Relaxed point defects in Cd3TeSe2 (Fdd2)

Each is one defect in a periodic cell, named by the atoms that it adds and removes. Nearby atoms may have rearranged, and its site needn't be the most stable one. Unless it was free, the lattice is the bulk crystal's, which may come from another functional.

One Se vacancy (Cd36Se23Te12, charge +2), relaxed in r2SCAN+rVV10:
71
Lattice="0 0 12.4678 -13.231 0 6.2339 0 -13.2311 6.2339" pbc="T T T"
Cd -2.171 -4.498 3.209
Cd -2.842 -0.193 3.499
Te -6.596 -2.129 4.719
Se -2.198 -6.629 4.762
Se -2.222 -2.337 4.771
Cd -0.087 -10.48 5.954
Cd -4.421 -6.448 6.207
Cd -0.001 -6.675 6.252
Cd -8.865 -2.194 6.337
Cd -0.108 -2.108 6.338
Cd -4.349 -2.226 6.396
Te -4.453 -8.718 7.847
Te -8.786 -4.512 7.845
Se -4.43 -4.395 7.873
Te 0.001 -4.425 7.888
Cd -6.719 -13.073 9.337
Cd -6.514 -0.153 9.335
Cd -10.911 -8.751 9.435
Cd -2.171 -8.697 9.401
Cd -11.066 -4.542 9.401
Cd -2.326 -4.481 9.437
Cd -6.717 -8.775 9.491
Cd -6.521 -4.451 9.49
Te -2.165 -11.058 10.939
Te -11.069 -2.182 10.942
Se -6.643 -2.242 10.95
Te -10.967 -11.135 10.973
Se -6.59 -10.985 10.951
Se -11.041 -6.631 10.999
Se -6.616 -6.613 10.989
Se -2.195 -6.607 10.996
Te -2.269 -2.095 10.978
Cd -4.412 -6.776 12.439
Cd -8.822 -6.448 12.438
Cd -0.002 -6.554 12.481
Cd -8.661 -11.029 12.569
Cd -4.487 -11.034 12.567
Cd -8.745 -2.197 12.567
Cd -4.576 -2.194 12.575
Se -8.702 -13.229 14.036
Se -4.359 -13.226 14.055
Se -0.002 -13.228 14.109
Se -4.433 -8.86 14.06
Se -13.228 -8.789 14.127
Te -0.008 -8.803 14.122
Te -8.806 -8.716 14.079
Te -4.436 -4.509 14.082
Se -8.8 -4.368 14.063
Se -0.007 -4.444 14.129
Se -8.872 -0.008 14.057
Cd -11.045 -0.172 15.548
Cd -2.189 -13.059 15.553
Cd -2.353 -8.751 15.657
Cd -11.067 -8.738 15.677
Cd -6.514 -8.743 15.674
Cd -10.884 -4.476 15.657
Cd -6.723 -4.491 15.682
Cd -10.383 -13.045 15.97
Te -6.638 -11.099 17.187
Se -2.284 -10.964 17.17
Se -11.01 -10.898 17.241
Se -11.033 -6.602 17.227
Se -6.618 -6.62 17.217
Se -10.948 -2.264 17.17
Cd -13.144 -2.753 18.422
Cd -8.816 -6.783 18.675
Cd -13.126 -11.117 18.805
Cd -4.369 -11.034 18.802
Cd -8.884 -11.006 18.866
Se -4.529 -13.226 20.275
Se -8.805 -8.837 20.34

One Se vacancy (Cd36Se23Te12, charge -2), relaxed in r2SCAN+rVV10:
71
Lattice="0 0 12.4678 -13.231 0 6.2339 0 -13.2311 6.2339" pbc="T T T"
Cd -2.126 -0.068 3.121
Cd -2.122 -4.446 3.235
Se -2.19 -6.621 4.72
Te -6.632 -2.171 4.726
Se -2.193 -2.224 4.714
Cd -0.191 -10.36 6.303
Cd -0.106 -7.596 6.313
Cd -4.359 -6.575 6.254
Cd -0.093 -2.357 6.348
Cd -4.315 -2.219 6.33
Cd -8.952 -2.12 6.318
Se -0.032 -12.9 7.733
Se -0.013 -0.131 7.829
Se -4.444 -0.009 7.803
Te -8.814 -4.438 7.914
Se -4.382 -4.404 7.853
Te -4.033 -8.745 8.014
Cd -1.174 -8.705 9.252
Cd -6.638 -0.11 9.327
Cd -6.595 -13.081 9.357
Cd -6.499 -8.788 9.414
Cd -10.871 -8.749 9.412
Cd -2.199 -4.567 9.4
Cd -11.16 -4.538 9.49
Cd -6.484 -4.438 9.489
Te -2.185 -10.978 10.911
Te -2.179 -2.189 10.936
Te -11.054 -2.114 10.937
Te -11.083 -11.098 10.951
Se -6.648 -10.964 10.973
Se -11.119 -6.673 11.028
Se -2.17 -6.69 10.96
Se -6.641 -6.633 10.993
Se -6.611 -2.216 10.965
Cd -4.372 -6.762 12.403
Cd -4.477 -11.041 12.513
Cd -8.892 -6.559 12.469
Cd -0.01 -6.398 12.484
Cd -4.482 -2.095 12.542
Cd -8.799 -11.003 12.559
Cd -8.75 -2.187 12.564
Te -13.22 -4.848 13.924
Se -4.508 -8.854 14.049
Se -8.858 -13.195 14.094
Te -4.421 -4.467 14.057
Se -8.861 -4.391 14.064
Se -0.007 -4.252 14.091
Se -8.81 -0.022 14.109
Te -9.132 -8.751 14.224
Cd -2.23 -13.132 15.53
Cd -11.119 -13.003 15.548
Cd -6.677 -8.747 15.602
Cd -6.735 -4.523 15.638
Cd -11.049 -0.148 15.579
Cd -2.363 -8.785 15.651
Cd -11.029 -4.469 15.662
Cd -11.696 -8.685 15.818
Se -2.254 -11.022 17.096
Te -6.593 -11.065 17.221
Se -11.007 -10.968 17.242
Se -6.58 -6.639 17.229
Se -11.071 -2.26 17.194
Se -10.965 -6.528 17.324
Cd -13.152 -11.173 18.778
Cd -8.907 -11.061 18.825
Cd -4.268 -10.996 18.816
Cd -8.757 -6.734 18.751
Cd -13.152 -1.976 18.865
Se -4.38 -13.197 20.342
Se -8.695 -8.864 20.343
Te -13.227 -8.765 20.304

One Te vacancy (Cd36Se24Te11, charge +2), relaxed in r2SCAN+rVV10:
71
Lattice="0 0 12.4678 -13.231 0 6.2339 0 -13.2311 6.2339" pbc="T T T"
Se -0.001 -0.02 1.672
Cd -2.247 -0.149 3.096
Cd -2.114 -4.45 3.197
Se -2.268 -2.274 4.729
Te -6.627 -2.152 4.713
Se -2.235 -6.592 4.762
Cd -0.005 -7.233 5.916
Cd -0.121 -1.611 5.971
Cd -4.464 -6.522 6.245
Cd -8.914 -2.1 6.319
Cd -0.096 -11.106 6.37
Cd -4.368 -2.118 6.362
Te -4.456 -8.787 7.85
Te -8.842 -4.475 7.817
Se -4.446 -4.366 7.8
Cd -6.589 -13.074 9.356
Cd -2.168 -8.804 9.402
Cd -10.913 -8.741 9.426
Cd -11.132 -4.501 9.389
Cd -6.573 -4.444 9.44
Cd -6.642 -0.145 9.365
Cd -6.728 -8.794 9.49
Cd -2.759 -4.491 9.738
Te -2.142 -2.103 10.926
Te -11.047 -11.075 10.978
Te -2.203 -11.111 10.981
Se -6.614 -10.985 10.967
Se -2.176 -6.666 10.971
Se -11.008 -6.588 11.004
Se -6.602 -6.602 10.973
Se -6.608 -2.265 10.954
Te -10.979 -2.196 10.986
Cd -8.726 -11.123 12.53
Cd -4.409 -6.796 12.467
Cd -8.784 -6.519 12.478
Cd -0.005 -6.453 12.495
Cd -4.485 -2.117 12.517
Cd -4.514 -11.047 12.568
Cd -8.67 -2.119 12.604
Te -4.383 -4.475 14.041
Se -8.814 -4.366 14.041
Se -8.828 -13.227 14.112
Se -4.446 -13.206 14.103
Se -13.226 -8.89 14.126
Se -4.413 -8.872 14.082
Te -8.803 -8.786 14.076
Te -0.014 -8.724 14.116
Se -0.012 -4.358 14.08
Se -4.416 -0.007 14.08
Cd -11.007 -13.095 15.598
Cd -2.263 -13.018 15.557
Cd -6.668 -4.486 15.628
Cd -10.965 -0.103 15.562
Cd -11.063 -8.836 15.683
Cd -2.332 -8.79 15.693
Cd -6.512 -8.749 15.672
Cd -10.441 -4.443 16.045
Te -6.625 -11.087 17.197
Se -11.033 -10.996 17.214
Se -2.19 -10.965 17.215
Se -11.049 -6.657 17.218
Se -6.633 -6.605 17.2
Se -11.051 -2.206 17.191
Cd -8.809 -6.798 18.711
Cd -4.324 -11.115 18.76
Cd -13.136 -11.046 18.804
Cd -8.909 -11.038 18.801
Cd -13.131 -2.168 18.853
Se -8.788 -13.2 20.331
Se -8.814 -8.871 20.327
Se -13.229 -13.185 20.394

One Te vacancy (Cd36Se24Te11, charge -2), relaxed in r2SCAN+rVV10:
71
Lattice="0 0 12.4678 -13.231 0 6.2339 0 -13.2311 6.2339" pbc="T T T"
Se -0.035 -0.032 1.624
Cd -2.094 -4.404 3.321
Cd -2.125 -0.346 3.278
Se -2.271 -6.665 4.709
Te -6.546 -2.145 4.766
Se -1.877 -2.363 5.017
Cd -4.475 -6.454 6.187
Cd -4.178 -2.231 6.327
Cd -0.096 -11.038 6.378
Cd -8.882 -2.112 6.355
Cd -0.416 -6.33 6.708
Te -4.441 -8.775 7.846
Se -0.028 -8.824 7.836
Te -8.856 -4.469 7.902
Se -4.351 -4.403 7.86
Se -4.374 -0.025 7.869
Cd -1.745 -4.867 8.654
Cd -6.546 -13.133 9.293
Cd -6.777 -8.763 9.421
Cd -6.475 -4.454 9.437
Cd -6.584 -0.116 9.353
Cd -2.11 -8.785 9.463
Cd -11.17 -4.437 9.525
Cd -11.046 -8.54 9.559
Te -2.077 -2.481 10.667
Se -6.629 -10.998 10.918
Se -2.207 -6.548 10.853
Se -6.555 -2.24 10.948
Te -2.219 -11.157 10.974
Te -11.043 -11.004 10.953
Se -6.667 -6.614 10.997
Te -11.127 -2.111 11.1
Se -11.314 -6.482 11.225
Cd -4.37 -6.721 12.401
Cd -8.936 -6.409 12.442
Cd -0.029 -6.424 12.375
Cd -4.306 -2.21 12.379
Cd -8.737 -11.094 12.545
Cd -8.706 -2.165 12.52
Cd -4.532 -11.085 12.578
Cd -12.931 -2.803 13.34
Se -4.43 -8.853 14.034
Te -0.004 -8.737 14.028
Te -8.86 -8.731 14.076
Te -4.365 -4.457 14.089
Se -0.015 -4.363 14.087
Se -8.848 -4.321 14.073
Se -13.201 -0.106 14.067
Se -4.278 -0.132 14.094
Se -8.83 -13.2 14.156
Cd -11.34 -4.046 15.239
Cd -2.126 -13.206 15.616
Cd -11.076 -13.108 15.626
Cd -6.536 -8.731 15.645
Cd -6.728 -4.465 15.622
Cd -11.04 -0.114 15.604
Cd -2.306 -8.826 15.66
Cd -11.181 -8.696 15.72
Se -11.148 -6.346 16.97
Te -6.612 -11.062 17.249
Se -2.195 -11.042 17.181
Se -11.027 -10.935 17.197
Se -6.712 -6.6 17.207
Se -10.978 -2.195 17.248
Cd -9.02 -6.649 18.577
Cd -13.179 -2.191 18.737
Cd -13.131 -11.17 18.813
Cd -4.272 -11.164 18.831
Cd -8.943 -10.982 18.873
Se -8.799 -13.21 20.329
Se -8.952 -8.725 20.324

One Te vacancy (Cd36Se24Te11, charge -1, atomic moments summing to 0.5 μB), relaxed in r2SCAN+rVV10:
71
Lattice="0 0 12.4678 -13.231 0 6.2339 0 -13.2311 6.2339" pbc="T T T"
Cd -2.11 -4.402 3.299
Cd -2.128 -0.313 3.253
Se -2.234 -6.623 4.768
Te -6.561 -2.147 4.75
Se -1.924 -2.35 4.985
Cd -4.474 -6.464 6.211
Cd -4.212 -2.223 6.33
Cd -8.908 -2.142 6.309
Cd -0.099 -10.984 6.38
Cd -0.281 -6.301 6.629
Te -4.451 -8.79 7.846
Se -0.035 -8.74 7.839
Se -0.023 -13.227 7.86
Te -8.824 -4.462 7.904
Se -4.268 -4.404 7.867
Se -8.87 -0.018 7.914
Se -4.385 -0.018 7.867
Cd -1.671 -4.662 8.767
Cd -6.548 -13.116 9.304
Cd -6.61 -0.121 9.332
Cd -6.782 -8.782 9.432
Cd -6.425 -4.453 9.429
Cd -2.131 -8.779 9.46
Cd -11.052 -8.575 9.539
Cd -11.153 -4.438 9.497
Te -2.098 -2.419 10.728
Se -2.158 -6.499 10.793
Se -6.629 -10.999 10.945
Se -6.576 -2.244 10.939
Te -2.218 -11.142 10.976
Te -11.046 -11.018 10.963
Se -6.645 -6.612 10.983
Te -11.164 -2.161 11.146
Se -11.264 -6.49 11.193
Cd -4.339 -6.703 12.36
Cd -8.898 -6.429 12.443
Cd -0.039 -6.446 12.4
Cd -4.365 -2.21 12.414
Cd -8.713 -2.153 12.523
Cd -8.741 -11.12 12.562
Cd -4.524 -11.059 12.599
Cd -13.098 -2.862 13.228
Se -4.385 -8.811 14.034
Te -0.017 -8.777 14.021
Te -8.852 -8.744 14.076
Te -4.394 -4.476 14.089
Se -0.014 -4.365 14.085
Se -8.906 -4.324 14.069
Se -13.212 -0.195 14.062
Se -4.29 -0.123 14.096
Cd -11.32 -4.179 15.338
Cd -2.14 -13.177 15.605
Cd -6.511 -8.725 15.625
Cd -6.768 -4.471 15.623
Cd -11.037 -0.096 15.579
Cd -11.088 -13.132 15.659
Cd -2.283 -8.799 15.702
Cd -11.17 -8.727 15.713
Se -11.137 -6.399 17.013
Te -6.616 -11.061 17.22
Se -11.035 -10.954 17.206
Se -2.194 -11.029 17.188
Se -6.691 -6.603 17.205
Se -11.024 -2.212 17.192
Cd -8.976 -6.656 18.602
Cd -13.139 -11.231 18.812
Cd -4.291 -11.171 18.814
Cd -13.173 -2.17 18.769
Cd -8.929 -10.976 18.858
Se -8.794 -13.201 20.323
Se -8.947 -8.737 20.327

One interstitial Se atom (Cd36Se25Te12, charge -2), relaxed in r2SCAN+rVV10:
73
Lattice="0 0 12.4678 -13.231 0 6.2339 0 -13.2311 6.2339" pbc="T T T"
Cd -2.084 -4.467 3.144
Cd -2.165 -0.262 3.08
Se -2.226 -2.341 4.719
Te -6.6 -2.234 4.72
Se -2.126 -6.537 4.75
Cd -4.396 -6.377 6.112
Cd -0.022 -6.793 6.325
Cd -8.914 -2.112 6.269
Cd -0.108 -2.108 6.267
Cd -0.099 -11.04 6.434
Cd -4.318 -2.173 6.354
Te -4.413 -8.755 7.483
Te -8.867 -4.431 7.82
Se -13.185 -0.045 7.84
Se -0.063 -8.869 7.944
Se -4.412 -4.352 7.857
Se -8.864 -0.038 7.886
Cd -6.604 -0.114 9.262
Cd -10.945 -8.752 9.384
Cd -2.256 -4.439 9.406
Cd -6.571 -4.348 9.432
Cd -6.603 -8.767 9.525
Cd -2.282 -8.761 9.496
Cd -11.12 -4.51 9.458
Se -6.828 -11.217 10.932
Se -6.611 -2.163 10.941
Te -2.209 -2.083 10.933
Te -1.993 -11.318 10.958
Te -11.11 -11.07 10.968
Se -4.457 -8.837 10.996
Se -11.131 -6.652 10.982
Se -2.008 -6.453 10.987
Se -6.841 -6.389 10.975
Te -11.028 -2.147 10.951
Cd -4.508 -10.954 12.507
Cd -4.429 -6.779 12.493
Cd -8.948 -6.414 12.453
Cd -8.724 -2.183 12.53
Cd -4.503 -2.113 12.527
Cd -8.82 -11.146 12.558
Se -4.412 -13.179 14.016
Te -4.409 -4.473 14.044
Te -8.792 -8.75 14.052
Te -0.031 -8.748 14.072
Te -13.186 -4.428 14.055
Se -8.882 -4.325 14.087
Se -8.873 -0.053 14.078
Se -13.193 -0.025 14.103
Se -4.401 -0.012 14.106
Se -4.375 -8.874 14.41
Cd -2.208 -13.067 15.492
Cd -11.039 -13.064 15.619
Cd -11.091 -8.791 15.644
Cd -6.738 -4.517 15.583
Cd -11.033 -0.14 15.611
Cd -10.947 -4.459 15.731
Cd -6.546 -8.756 15.782
Cd -2.258 -8.797 15.863
Te -6.676 -11.158 17.209
Se -2.114 -11.072 17.205
Se -10.923 -10.953 17.202
Se -10.918 -6.646 17.206
Se -6.665 -6.557 17.217
Se -11.033 -2.252 17.187
Cd -4.297 -11.182 18.663
Cd -13.114 -6.439 18.674
Cd -13.02 -11.111 18.794
Cd -8.78 -6.778 18.769
Cd -13.146 -2.18 18.768
Cd -8.884 -11.053 18.894
Se -13.184 -4.339 20.301
Se -8.757 -8.867 20.382
Cd -6.656 -13.202 21.775

One interstitial Se atom (Cd36Se25Te12, charge -1, atomic moments summing to 0.6 μB), relaxed in r2SCAN+rVV10:
73
Lattice="0 0 12.4678 -13.231 0 6.2339 0 -13.2311 6.2339" pbc="T T T"
Cd -2.158 -0.276 3.091
Cd -2.115 -4.495 3.181
Se -2.212 -6.616 4.738
Se -2.229 -2.346 4.733
Te -6.596 -2.244 4.736
Cd -4.404 -6.377 6.221
Cd -0.064 -6.784 6.268
Cd -8.914 -2.119 6.283
Cd -0.109 -2.108 6.28
Cd -0.132 -11.053 6.371
Cd -4.316 -2.174 6.371
Te -4.393 -8.761 7.668
Te -8.858 -4.451 7.816
Se -13.2 -0.02 7.838
Se -4.412 -4.34 7.905
Se -8.85 -0.053 7.916
Cd -6.586 -0.099 9.294
Cd -10.958 -8.75 9.401
Cd -2.229 -4.422 9.418
Cd -11.111 -4.492 9.46
Cd -6.59 -4.341 9.45
Cd -6.828 -8.758 9.623
Cd -2.027 -8.755 9.568
Se -4.446 -8.818 10.753
Te -1.97 -11.312 10.977
Se -6.851 -11.2 10.968
Te -11.106 -11.077 10.957
Se -11.139 -6.64 10.976
Se -6.879 -6.391 11.015
Se -1.967 -6.449 11.01
Se -6.614 -2.161 10.958
Te -11.025 -2.14 10.968
Te -2.211 -2.076 10.951
Cd -4.425 -6.722 12.342
Cd -4.505 -11.023 12.379
Cd -9.001 -6.377 12.5
Cd -4.505 -2.127 12.542
Cd -8.858 -11.169 12.601
Cd -8.724 -2.179 12.552
Se -4.413 -13.173 14.015
Te -8.808 -8.746 14.04
Te -4.407 -4.498 14.032
Te -13.189 -4.448 14.041
Se -13.22 -8.874 14.115
Se -4.386 -8.877 14.131
Te -0.014 -8.745 14.053
Se -8.86 -4.31 14.129
Se -13.213 -0.037 14.136
Se -8.862 -0.029 14.076
Se -4.41 -0.038 14.147
Cd -2.234 -13.048 15.525
Cd -11.045 -13.072 15.614
Cd -6.503 -8.761 15.642
Cd -6.705 -4.549 15.619
Cd -11.027 -0.153 15.607
Cd -11.072 -8.789 15.672
Cd -2.302 -8.801 15.707
Cd -10.956 -4.445 15.729
Te -6.607 -11.093 17.197
Se -10.929 -10.963 17.203
Se -2.195 -11 17.193
Se -10.914 -6.633 17.208
Se -6.591 -6.635 17.209
Se -11.037 -2.25 17.203
Cd -8.745 -6.772 18.725
Cd -13.072 -6.397 18.719
Cd -4.301 -11.193 18.769
Cd -12.99 -11.141 18.834
Cd -8.853 -11.06 18.845
Cd -13.148 -2.172 18.788
Se -8.803 -8.868 20.342
Se -13.204 -4.319 20.343
Cd -6.674 -13.209 21.803

One interstitial Te atom (Cd36Se24Te13, charge -2), loosely relaxed in r2SCAN+rVV10:
73
Lattice="0 0 12.4678 -13.231 0 6.2339 0 -13.2311 6.2339" pbc="T T T"
Se -0.012 -0.001 1.579
Cd -2.294 -0.115 2.943
Cd -2.104 -4.342 3.195
Te -6.734 -1.819 4.442
Se -2.154 -6.566 4.647
Se -2.21 -2.14 4.674
Cd -4.353 -5.969 6.02
Cd -4.469 -1.67 6.031
Cd -0.007 -6.783 6.205
Cd -8.861 -2.077 6.223
Cd -0.145 -11.046 6.329
Cd -0.18 -2.149 6.353
Se -4.485 -3.743 7.554
Se -0.067 -8.873 7.849
Te -0.029 -4.523 7.827
Te -8.773 -4.403 7.817
Se -8.925 -0.116 7.992
Te -4.988 -10.379 8.472
Te -4.1 -7.104 8.483
Cd -6.485 -12.636 9.106
Cd -2.487 -4.885 9.181
Cd -6.349 -4.525 9.274
Cd -6.626 -0.21 9.326
Cd -10.872 -8.772 9.492
Cd -2.138 -8.754 9.537
Cd -11.016 -4.421 9.479
Cd -6.857 -8.745 9.682
Te -2.098 -2.411 10.687
Se -6.632 -2.347 10.884
Te -2.24 -11.153 11.008
Te -11.031 -11.094 11.043
Se -11.013 -6.6 10.982
Se -6.686 -6.504 11.09
Te -11.036 -2.135 11.084
Se -6.959 -10.94 11.341
Se -1.941 -6.641 11.275
Cd -4.371 -2.517 12.251
Cd -4.323 -6.79 12.377
Cd -4.645 -10.937 12.534
Cd -8.87 -6.375 12.538
Cd -8.648 -2.098 12.585
Cd -8.955 -11.069 12.948
Se -4.325 -0.479 13.805
Se -4.424 -13.035 14.129
Se -4.426 -8.811 14.094
Te -4.42 -4.591 14.112
Se -8.88 -4.265 14.126
Se -13.202 -0.021 14.138
Te -8.961 -8.602 14.246
Cd -2.205 -13.184 15.581
Cd -6.537 -8.65 15.648
Cd -10.973 -0.111 15.582
Cd -11.136 -13.124 15.66
Cd -2.319 -8.785 15.669
Cd -11.007 -4.412 15.719
Cd -6.729 -4.33 15.663
Cd -11.28 -8.728 15.802
Te -6.719 -11.067 17.07
Se -2.21 -11.016 17.136
Se -11.083 -10.968 17.21
Se -6.604 -6.502 17.192
Se -11.042 -2.213 17.195
Se -11.033 -6.553 17.29
Cd -4.368 -11.484 18.53
Cd -8.784 -6.698 18.695
Cd -13.218 -2.161 18.73
Cd -13.199 -11.141 18.794
Cd -8.93 -10.967 18.796
Cd -13.078 -6.437 18.996
Se -8.817 -13.135 20.291
Se -8.828 -8.787 20.313
Te -13.181 -8.846 20.415
Se -13.15 -4.227 20.411

Cd in place of one Se atom (Cd37Se23Te12, charge +4), relaxed in r2SCAN+rVV10:
72
Lattice="0 0 12.4678 -13.231 0 6.2339 0 -13.2311 6.2339" pbc="T T T"
Cd -2.172 -4.451 3.15
Cd -2.189 -0.147 3.115
Te -6.627 -2.098 4.633
Se -2.221 -6.571 4.726
Se -2.342 -2.266 4.676
Cd -0.124 -2.71 5.84
Cd -0.003 -7.073 6.004
Cd -4.427 -6.466 6.207
Cd -0.089 -11.037 6.349
Cd -4.413 -2.186 6.34
Cd -8.684 -2.131 6.472
Te 0 -4.637 7.847
Te -8.844 -4.5 7.833
Se -4.484 -4.354 7.807
Se -0.007 -13.151 7.893
Te -4.418 -8.698 7.863
Cd -6.462 -12.983 9.322
Cd -6.756 -0.065 9.308
Cd -2.138 -8.784 9.415
Cd -10.841 -8.641 9.366
Cd -2.499 -4.652 9.414
Cd -11.096 -4.419 9.443
Cd -6.691 -8.769 9.477
Cd -6.56 -4.451 9.451
Te -11.089 -11.009 10.895
Se -6.613 -6.592 10.949
Se -6.66 -2.208 10.869
Te -2.269 -11.128 10.991
Se -6.614 -10.95 10.961
Se -2.171 -6.663 11.002
Se -11.013 -6.559 10.979
Te -2.267 -2.168 11.037
Te -10.978 -2.049 10.981
Cd -4.427 -6.78 12.393
Cd -8.789 -6.463 12.424
Cd -8.759 -11.01 12.48
Cd -4.557 -10.968 12.611
Cd -8.683 -2.172 12.579
Cd -4.84 -2.087 12.708
Se -4.55 -13.218 14.027
Se -8.907 -13.147 14.034
Te -8.791 -8.718 14.041
Te -4.41 -4.478 13.99
Se -8.734 -4.356 14.025
Se -13.221 -8.877 14.11
Se -4.444 -8.805 14.072
Te -0.005 -8.672 14.169
Cd -11.044 -13.011 15.566
Cd -11.046 -8.759 15.626
Cd -10.706 -4.641 15.649
Cd -6.651 -4.496 15.65
Cd -6.536 -8.731 15.667
Cd -2.379 -8.721 15.653
Cd -13.193 -2.459 15.79
Cd -2.899 -12.994 15.962
Cd -10.289 -0.108 15.979
Te -6.604 -11.065 17.19
Se -10.922 -10.934 17.17
Se -2.183 -10.88 17.205
Se -11.035 -6.652 17.238
Se -6.597 -6.597 17.191
Se -10.994 -2.324 17.215
Cd -13.125 -10.528 18.408
Cd -8.778 -6.755 18.642
Cd -13.225 -6.428 18.716
Cd -8.856 -10.959 18.834
Cd -4.324 -10.978 18.778
Cd -13.12 -2.124 19.041
Se -8.651 -13.194 20.256
Se -4.317 -13.162 20.272
Se -8.758 -8.801 20.302
Se -13.225 -4.357 20.35

Cd in place of one Se atom (Cd37Se23Te12, charge -2), relaxed in r2SCAN+rVV10:
72
Lattice="0 0 12.4678 -13.231 0 6.2339 0 -13.2311 6.2339" pbc="T T T"
Cd -2.075 -4.256 3.273
Se -2.1 -1.886 4.434
Se -2.24 -6.513 4.713
Te -6.523 -2.169 4.723
Cd -0.038 -6.686 6.194
Cd -4.422 -6.437 6.24
Cd -4.105 -2.083 6.179
Cd -0.114 -2.073 6.165
Cd -8.866 -2.193 6.271
Cd -0.779 -11.029 6.852
Cd -12.847 -0.141 7.723
Te -4.421 -8.75 7.843
Te -0.013 -4.389 7.791
Se -4.367 -4.265 7.757
Se -8.562 -0.069 7.807
Se -4.286 -0.004 7.84
Se -0.044 -8.7 7.903
Te -8.785 -4.515 7.855
Cd -2.14 -12.751 8.782
Cd -6.693 -13.079 9.386
Cd -6.449 -4.386 9.419
Cd -2.306 -4.362 9.417
Cd -6.442 -0.197 9.356
Cd -6.717 -8.788 9.462
Cd -2.143 -8.653 9.51
Cd -11.078 -4.573 9.465
Cd -11.034 -8.99 9.621
Se -6.578 -6.579 10.933
Se -6.707 -10.968 10.991
Te -2.288 -11.013 11.023
Se -11.025 -6.724 11.002
Se -2.218 -6.5 11.004
Se -6.581 -2.256 11.007
Te -10.923 -2.216 10.988
Te -2.076 -2.109 11.041
Te -11.402 -11.24 11.297
Cd -8.789 -6.527 12.415
Cd -8.88 -11.167 12.512
Cd -4.419 -6.709 12.471
Cd -4.428 -2.119 12.54
Cd -4.601 -11.048 12.615
Cd -8.686 -2.189 12.659
Te -8.867 -8.805 14.049
Te -0.001 -8.86 14.109
Se -4.467 -8.818 14.07
Se -8.739 -4.454 14.051
Te -4.372 -4.446 14.118
Se -13.198 -0.046 14.102
Se -8.899 -0.003 14.159
Cd -10.735 -13.145 15.551
Cd -2.13 -13.065 15.623
Cd -2.336 -8.679 15.649
Cd -10.894 -4.545 15.574
Cd -11.139 -8.888 15.706
Cd -6.576 -8.738 15.655
Cd -6.68 -4.531 15.695
Cd -11.074 -0.138 15.71
Se -2.316 -10.881 17.127
Se -10.919 -2.401 17.095
Te -6.76 -11.097 17.157
Se -11.019 -11.05 17.218
Se -11.027 -6.671 17.175
Se -6.664 -6.657 17.271
Cd -4.447 -11.07 18.687
Cd -8.886 -6.839 18.749
Cd -13.216 -6.613 18.676
Cd -13.153 -11.174 18.757
Cd -8.99 -11.038 18.899
Cd -12.917 -2.439 18.89
Se -4.575 -13.182 20.279
Se -13.207 -4.612 20.38
Se -8.915 -8.889 20.455

Cd in place of one Se atom (Cd37Se23Te12, charge +3, atomic moments summing to 0.5 μB), relaxed in r2SCAN+rVV10:
72
Lattice="0 0 12.4678 -13.231 0 6.2339 0 -13.2311 6.2339" pbc="T T T"
Cd -2.194 -0.173 3.111
Cd -2.132 -4.451 3.218
Se -2.22 -6.597 4.75
Se -2.253 -2.257 4.738
Te -6.621 -2.119 4.677
Cd -0.001 -6.916 6.123
Cd -0.081 -2.425 6.108
Cd -4.435 -6.463 6.213
Cd -4.373 -2.211 6.336
Cd -0.092 -11.056 6.374
Cd -8.831 -2.136 6.353
Te -8.851 -4.468 7.845
Se -4.452 -4.368 7.834
Se -0.008 -13.208 7.879
Te -4.428 -8.716 7.858
Cd -6.507 -13.042 9.328
Cd -6.733 -0.108 9.316
Cd -2.141 -8.784 9.415
Cd -10.857 -8.687 9.395
Cd -2.414 -4.637 9.419
Cd -6.553 -4.447 9.447
Cd -6.699 -8.767 9.484
Cd -11.119 -4.459 9.458
Te -11.085 -11.052 10.92
Se -6.618 -10.972 10.947
Se -6.613 -2.226 10.902
Te -2.147 -2.189 10.938
Te -2.27 -11.138 10.984
Se -2.188 -6.676 11.016
Se -11.017 -6.596 10.99
Se -6.616 -6.59 10.967
Te -10.972 -2.088 10.992
Cd -4.429 -6.755 12.434
Cd -8.802 -6.457 12.444
Cd -8.744 -11.07 12.494
Cd -4.564 -10.979 12.604
Cd -8.659 -2.198 12.58
Cd -4.621 -2.106 12.582
Se -8.893 -13.198 14.047
Se -4.531 -13.229 14.026
Te -8.806 -8.746 14.032
Te -4.375 -4.453 14.03
Se -13.226 -8.876 14.108
Se -4.449 -8.819 14.081
Te -13.226 -4.592 14.144
Se -8.785 -4.366 14.064
Se -0.001 -4.371 14.117
Te -0.01 -8.703 14.17
Cd -13.148 -1.768 15.29
Cd -11.044 -13.062 15.565
Cd -11.059 -8.78 15.641
Cd -6.667 -4.478 15.635
Cd -6.553 -8.727 15.671
Cd -2.379 -8.737 15.672
Cd -10.81 -4.601 15.689
Cd -10.548 -0.137 15.805
Cd -2.803 -13.009 15.9
Te -6.605 -11.08 17.182
Se -10.936 -10.971 17.172
Se -2.188 -10.906 17.218
Se -6.61 -6.588 17.192
Se -11.06 -2.341 17.192
Se -11.028 -6.675 17.251
Cd -13.134 -10.575 18.429
Cd -8.784 -6.739 18.677
Cd -13.228 -6.447 18.717
Cd -8.858 -10.984 18.831
Cd -4.331 -11.022 18.793
Cd -13.114 -2.171 18.955
Se -8.696 -13.217 20.264
Se -4.338 -13.201 20.285
Se -8.773 -8.819 20.309
